Relaxed crystal structures

Sc2Pt (I4/mcm), relaxed in r2SCAN:
{"group": "I4/mcm", "cell": {"a": 6.586, "c": 5.719}, "sites": [["Sc", "8h", 0.1754, 0.6754, 0], ["Pt", "4a", 0, 0, 0.25]]}

RhAl2 (P4/mmm), relaxed in r2SCAN:
{"group": "P4/mmm", "cell": {"a": 4.243, "c": 2.782}, "sites": [["Rh", "1a", 0, 0, 0], ["Al", "2e", 0, 0.5, 0.5]]}

RhGe2 (I4/mcm), no spin, relaxed in r2SCAN:
{"group": "I4/mcm", "cell": {"a": 5.852, "c": 5.494}, "sites": [["Ge", "8h", 0.1532, 0.6532, 0], ["Rh", "4a", 0, 0, 0.25]]}

Ti2Pt (I4/mcm), relaxed in r2SCAN:
{"group": "I4/mcm", "cell": {"a": 6.215, "c": 5.31}, "sites": [["Ti", "8h", 0.1568, 0.6568, 0], ["Pt", "4a", 0, 0, 0.25]]}
